Relaxed point defects in Hf5BIr3 (P63/mcm)

Each is one defect in a periodic cell, named by the atoms that it adds and removes. Nearby atoms may have rearranged, and its site needn't be the most stable one. Unless it was free, the lattice is the bulk crystal's, which may come from another functional.

One interstitial O atom (B2Hf10Ir6O), relaxed in PBEsol with the lattice free:
19
Lattice="-0.0326 0.0564 5.491 4.3199 7.0218 0.0462 -3.9211 6.7916 0.0922" pbc="T T T"
Ir 2.075 10.864 1.049
Hf 3.171 5.464 1.399
Ir 0.733 6.772 1.427
Hf -2.038 6.984 1.445
Hf 3.374 8.614 1.432
Ir -1.952 9.75 1.473
O 1.23 12.327 2.179
Hf 0.048 4.434 2.747
Hf 0.416 9.173 2.793
B 3.996 7.536 3.389
Ir -0.649 6.836 4.136
Hf 1.979 6.75 4.135
Hf -2.556 8.66 4.181
Ir 2.917 9.404 4.229
Ir -1.317 10.978 4.182
Hf 1.282 12.237 4.231
B 4.102 7.353 5.113
Hf 0.097 4.538 5.478
Hf 0.301 9.183 5.524
